Relaxed structures: Pnma TcP3(100) on R-3c Al2O3(11-23)

5 cells of TcP3(100) on 2 of Al2O3(11-23), with [001] along [01-1-1]; the film is strained by +3.5% and −1.6% in the plane and +0.1% along its normal. The learned potential PET-MAD placed the film on the substrate, for up to three pairs of terminations. DFT then relaxed up to 6 Å on each side of the interface, with the rest of the substrate held and the rest of the film rigid, and the same atoms of each slab alone.

The interface (64 Al, 96 O, 90 P and 30 Tc atoms), relaxed in r2SCAN+rVV10:
280
Lattice="5.1145 0 0 -0.7048 15.8492 0 0 0 53.76" pbc="T T F"
Al 4.416 0.338 7.435
O 2.74 0.616 7.445
Al 1.506 8.262 7.435
O -0.17 8.541 7.445
O 3.431 3.357 7.604
O 4.097 5.739 7.629
O 0.522 11.281 7.604
O 1.187 13.664 7.629
O 1.076 3.881 7.716
O 3.28 11.805 7.716
Al 2.481 4.957 7.789
Al -0.429 12.882 7.789
O 0.41 1.463 7.942
Al 2.046 2.3 7.929
O 1.599 6.601 7.862
O 2.614 9.388 7.942
Al 4.251 10.224 7.929
O 3.804 14.526 7.862
Al 4.71 4.222 8.62
Al 4.776 6.993 8.643
Al 1.8 12.147 8.62
Al 1.866 14.917 8.643
O 2.776 4.918 9.613
O -0.134 12.842 9.613
Al 0.255 1.388 9.803
O 2.009 2.165 9.771
O 3.492 7.645 9.751
Al 2.459 9.313 9.803
O 4.213 10.089 9.771
O 0.582 15.57 9.751
O 3.901 0.231 9.876
O 0.283 5.72 9.917
O 0.991 8.155 9.876
O 2.488 13.644 9.917
Al 2.025 6.515 9.996
Al 4.23 14.44 9.996
O 4.568 3.009 10.09
O 1.658 10.933 10.09
Al 2.791 3.528 10.758
Al -0.119 11.452 10.758
Al 2.469 0.737 10.987
Al 4.674 8.662 10.987
O 0.639 1.24 11.652
O 2.844 9.165 11.652
O 1.324 4.016 11.809
Al 0.209 5.634 11.81
O 1.999 6.443 11.809
O 3.529 11.941 11.809
Al 2.414 13.559 11.81
O 4.204 14.368 11.809
O 3.206 2.07 12.043
Al -0.119 2.879 12.043
O 3.881 4.497 12.043
O 0.296 9.994 12.043
Al 2.086 10.804 12.043
O 0.971 12.421 12.043
O 4.556 7.27 12.213
O 1.647 15.195 12.213
Al 2.766 7.768 12.851
Al -0.143 15.693 12.851
Al 2.439 5.013 13.083
Al -0.471 12.938 13.083
O 0.649 5.512 13.721
O 2.853 13.436 13.721
O 4.233 0.361 13.89
Al 3.119 1.978 13.891
O 4.909 2.788 13.89
O 1.324 8.285 13.89
Al 0.209 9.903 13.891
O 1.999 10.712 13.89
O 1.676 0.841 14.124
O 3.206 6.339 14.124
Al -0.119 7.148 14.123
O 3.881 8.766 14.124
O 0.296 14.263 14.124
Al 2.086 15.073 14.123
O 2.352 3.615 14.293
O 4.556 11.539 14.293
Al 0.561 4.113 14.931
Al 2.766 12.037 14.931
Al 0.234 1.358 15.164
Al 2.439 9.283 15.164
O 3.558 1.856 15.802
O 0.649 9.781 15.802
O 4.233 4.63 15.971
Al 3.119 6.247 15.971
O -0.206 7.057 15.971
O 1.324 12.554 15.971
Al 0.209 14.172 15.971
O 1.999 14.981 15.971
O 1.001 2.683 16.205
Al 2.791 3.493 16.204
O 1.676 5.11 16.205
O 3.206 10.608 16.205
Al -0.119 11.417 16.204
O 3.881 13.035 16.205
O 2.351 7.884 16.374
O -0.558 15.808 16.374
Al 3.471 0.457 17.012
Al 0.561 8.382 17.012
Al 0.234 5.627 17.244
Al 2.439 13.552 17.244
O 3.558 6.125 17.882
O 0.649 14.05 17.882
O 2.029 0.974 18.051
Al 0.914 2.592 18.052
O 2.704 3.401 18.051
O 4.234 8.899 18.051
Al 3.119 10.516 18.052
O -0.206 11.326 18.051
O 4.589 1.456 18.294
O 0.996 6.963 18.264
Al 2.79 7.755 18.268
O 1.68 9.385 18.291
O 3.224 14.869 18.289
Al -0.1 15.705 18.322
O 0.156 4.236 18.45
O 2.355 12.136 18.454
Al 3.455 4.719 19.108
Al 0.555 12.673 19.105
Al 0.223 9.896 19.326
Al 3.139 1.958 19.361
O 1.381 2.472 20.004
O 3.56 10.375 20.036
O 2.008 5.275 20.141
Al 0.909 6.841 20.087
O 2.636 7.665 20.119
O 4.253 13.158 20.146
Al 3.199 14.816 20.139
O -0.151 15.602 20.172
O 3.907 3.32 20.349
Al 0.58 4.089 20.338
O 4.572 5.779 20.332
Al 2.803 12.049 20.312
O 0.994 11.202 20.368
O 1.736 13.652 20.351
O 3.094 0.562 20.541
O 0.131 8.525 20.532
Al 3.261 8.963 21.185
Al 1.318 1.209 21.422
Al 3.205 6.266 21.449
Al 0.416 14.292 21.445
O 0.435 4.08 22.121
O 3.666 14.661 22.083
O 4.913 1.588 22.223
Al 3.929 3.19 22.244
O 1.368 6.74 22.186
O 1.894 9.466 22.243
Al 1.101 11.133 22.198
O 2.728 11.889 22.151
Al 0.503 8.319 22.338
Al 3.521 0.48 22.431
O 3.92 7.691 22.377
O 1.158 15.493 22.535
O 2.534 2.066 22.606
O 3.095 4.865 22.608
O 0.293 12.714 22.584
Al 3.704 13.086 22.857
Al 1.413 5.12 23.063
O -0.249 10.011 23.203
P 4.643 0.496 24.828
P 4.6 3.491 24.803
P 4.535 6.626 24.937
P -0.329 9.975 24.852
P 4.008 13.32 25.094
Tc 1.028 5.136 25.735
Tc 0.957 8.086 25.724
Tc 0.653 11.969 25.704
Tc 1.148 2.062 25.76
P 2.424 10.05 25.844
Tc 0.537 14.923 25.772
P 2.829 3.646 26.083
P 2.713 6.656 26.142
P 2.941 0.583 26.197
P 2.269 13.403 26.319
P -0.127 8.442 27.661
P -0.292 11.653 27.691
P 0.174 2.139 27.755
P 0.045 5.249 27.794
P -0.402 14.862 27.786
P 3.366 10.014 27.933
P 3.692 3.671 28.141
P 3.844 0.543 28.184
P 3.603 6.807 28.168
P 3.291 13.23 28.213
P 0.802 8.452 29.733
P 0.652 11.6 29.732
P 1.086 2.104 29.762
P 0.94 5.255 29.79
P 0.524 14.789 29.772
Tc 2.812 0.57 30.249
Tc 2.671 3.74 30.249
Tc 2.531 6.91 30.249
Tc 2.389 10.079 30.249
Tc 2.248 13.249 30.249
P 4.436 2.137 31.112
P 4.295 5.307 31.112
P 4.154 8.477 31.112
P 4.013 11.647 31.112
P 3.872 14.817 31.112
P 1.947 0.557 32.45
P 1.806 3.727 32.45
P 1.665 6.897 32.45
P 1.524 10.067 32.45
P 1.383 13.237 32.45
Tc 0.184 2.154 33.311
Tc 0.043 5.324 33.311
Tc -0.098 8.494 33.311
Tc -0.238 11.664 33.311
Tc -0.379 14.833 33.311
P 3.7 0.532 33.807
P 3.559 3.702 33.807
P 3.418 6.872 33.807
P 3.277 10.042 33.807
P 3.136 13.211 33.807
P 1.222 2.143 35.43
P 1.081 5.312 35.43
P 0.94 8.482 35.43
P 0.799 11.652 35.43
P 0.658 14.822 35.43
P 2.785 0.592 35.811
P 2.644 3.762 35.811
P 2.503 6.931 35.811
P 2.362 10.101 35.811
P 2.221 13.271 35.811
P 0.307 2.201 37.435
P 0.166 5.37 37.435
P 0.025 8.54 37.435
P -0.115 11.71 37.435
P -0.256 14.88 37.435
Tc 3.828 0.574 37.93
Tc 3.687 3.744 37.93
Tc 3.546 6.913 37.93
Tc 3.405 10.083 37.93
Tc 3.264 13.253 37.93
P 2.064 2.176 38.793
P 1.923 5.346 38.793
P 1.782 8.516 38.793
P 1.641 11.686 38.793
P 1.5 14.855 38.793
P 4.693 0.592 40.129
P 4.552 3.762 40.129
P 4.411 6.932 40.129
P 4.27 10.102 40.129
P 4.129 13.271 40.129
Tc 1.199 2.158 40.995
Tc 1.058 5.328 40.995
Tc 0.917 8.497 40.995
Tc 0.776 11.667 40.995
Tc 0.635 14.837 40.995
P 2.936 0.61 41.487
P 2.795 3.78 41.487
P 2.655 6.95 41.487
P 2.514 10.119 41.487
P 2.373 13.289 41.487
P 0.188 2.211 43.113
P 0.047 5.381 43.113
P -0.094 8.551 43.113
P -0.235 11.721 43.113
P -0.376 14.891 43.113
P 3.876 0.594 43.479
P 3.735 3.764 43.479
P 3.594 6.934 43.479
P 3.453 10.104 43.479
P 3.312 13.274 43.479
P 1.06 2.195 45.166
P 0.918 5.365 45.166
P 0.778 8.535 45.166
P 0.637 11.704 45.166
P 0.496 14.874 45.166
Tc 2.887 0.642 45.46
Tc 2.747 3.811 45.46
Tc 2.606 6.981 45.46
Tc 2.465 10.151 45.46
Tc 2.324 13.321 45.46
P 4.358 2.282 46.366
P 4.217 5.452 46.366
P 4.076 8.622 46.366
P 3.935 11.792 46.366
P 3.794 14.962 46.366

The strained slab of Pnma TcP3(100) alone (90 P and 30 Tc atoms), relaxed in r2SCAN+rVV10:
120
Lattice="5.1145 0 0 -0.7048 15.8492 0 0 0 34.56" pbc="T T F"
P 4.766 0.411 6.448
P 4.625 3.581 6.448
P 4.484 6.751 6.448
P 4.344 9.921 6.448
P 4.203 13.09 6.447
Tc 1.161 2.072 7.429
Tc 1.02 5.242 7.43
Tc 0.88 8.412 7.429
Tc 0.739 11.582 7.429
Tc 0.598 14.752 7.429
P 2.974 0.501 7.768
P 2.833 3.671 7.768
P 2.692 6.84 7.768
P 2.552 10.011 7.768
P 2.411 13.18 7.768
P 0.184 2.119 9.412
P 0.043 5.289 9.413
P -0.097 8.459 9.412
P -0.238 11.629 9.412
P -0.379 14.799 9.412
P 3.854 0.5 9.795
P 3.713 3.67 9.795
P 3.573 6.84 9.795
P 3.432 10.01 9.795
P 3.291 13.179 9.795
P 1.104 2.091 11.424
P 0.963 5.261 11.424
P 0.822 8.431 11.424
P 0.681 11.601 11.424
P 0.54 14.77 11.424
Tc 2.837 0.56 11.905
Tc 2.696 3.729 11.905
Tc 2.555 6.899 11.905
Tc 2.414 10.069 11.905
Tc 2.273 13.239 11.905
P 4.46 2.127 12.768
P 4.319 5.297 12.768
P 4.178 8.467 12.768
P 4.038 11.636 12.768
P 3.897 14.806 12.768
P 1.971 0.547 14.106
P 1.83 3.717 14.106
P 1.689 6.887 14.106
P 1.548 10.056 14.106
P 1.407 13.226 14.106
Tc 0.209 2.144 14.967
Tc 0.068 5.314 14.967
Tc -0.073 8.483 14.967
Tc -0.214 11.653 14.967
Tc -0.355 14.823 14.967
P 3.724 0.522 15.463
P 3.583 3.692 15.463
P 3.442 6.861 15.463
P 3.301 10.031 15.463
P 3.16 13.201 15.463
P 1.246 2.132 17.086
P 1.105 5.302 17.086
P 0.964 8.472 17.086
P 0.823 11.642 17.086
P 0.682 14.812 17.086
P 2.81 0.582 17.467
P 2.669 3.751 17.467
P 2.528 6.921 17.467
P 2.387 10.091 17.467
P 2.246 13.261 17.467
P 0.332 2.19 19.092
P 0.191 5.36 19.092
P 0.05 8.53 19.092
P -0.091 11.7 19.092
P -0.232 14.87 19.092
Tc 3.852 0.563 19.586
Tc 3.711 3.733 19.586
Tc 3.57 6.903 19.586
Tc 3.429 10.073 19.586
Tc 3.288 13.243 19.586
P 2.088 2.166 20.449
P 1.947 5.336 20.449
P 1.806 8.506 20.449
P 1.665 11.675 20.449
P 1.525 14.845 20.449
P 4.717 0.582 21.785
P 4.576 3.752 21.785
P 4.435 6.921 21.785
P 4.294 10.091 21.785
P 4.153 13.261 21.785
Tc 1.223 2.147 22.651
Tc 1.082 5.317 22.651
Tc 0.941 8.487 22.651
Tc 0.8 11.657 22.651
Tc 0.659 14.827 22.651
P 2.961 0.6 23.143
P 2.82 3.769 23.143
P 2.679 6.939 23.143
P 2.538 10.109 23.143
P 2.397 13.279 23.143
P 0.213 2.201 24.77
P 0.072 5.371 24.77
P -0.069 8.541 24.77
P -0.21 11.711 24.77
P -0.351 14.88 24.77
P 3.9 0.584 25.135
P 3.759 3.754 25.135
P 3.618 6.924 25.135
P 3.477 10.094 25.135
P 3.336 13.263 25.135
P 1.084 2.185 26.822
P 0.943 5.354 26.822
P 0.802 8.524 26.822
P 0.661 11.694 26.822
P 0.52 14.864 26.822
Tc 2.912 0.631 27.117
Tc 2.771 3.801 27.117
Tc 2.63 6.971 27.117
Tc 2.489 10.141 27.117
Tc 2.348 13.311 27.117
P 4.382 2.272 28.022
P 4.241 5.442 28.022
P 4.1 8.612 28.022
P 3.959 11.782 28.022
P 3.818 14.951 28.022
